Relaxed crystal structures

Y3BiO6 (Ia-3), relaxed in r2SCAN:
{"group": "Ia-3", "cell": {"a": 10.735}, "sites": [["Bi", "8b", 0.25, 0.25, 0.25], ["Y", "24d", 0.9687, 0, 0.25], ["O", "48e", 0.395, 0.1474, 0.3819]]}

La3Bi5O12 (I-43m), relaxed in r2SCAN:
{"group": "I-43m", "cell": {"a": 11.355}, "sites": [["La", "12d", 0.25, 0.5, 0], ["Bi", "8c", 0.2554, 0.2554, 0.2554], ["Bi", "12e", 0.2786, 0, 0], ["O", "24g", 0.1359, 0.1359, 0.3379], ["O", "24g", 0.3968, 0.3968, 0.1116]]}

BiScO3 (R3c), relaxed in r2SCAN:
{"group": "R3c", "cell": {"a": 5.755, "c": 14.423}, "sites": [["Bi", "6a", 0, 0, 0], ["Sc", "6a", 0, 0, 0.2147], ["O", "18b", 0.591, 0.0256, 0.9439]]}

BiAlO3 (R3c), relaxed in r2SCANh:
{"group": "R3c", "cell": {"a": 5.359, "c": 13.339}, "sites": [["Bi", "6a", 0, 0, 0], ["Al", "6a", 0, 0, 0.223], ["O", "18b", 0.5382, 0.0116, 0.9601]]}
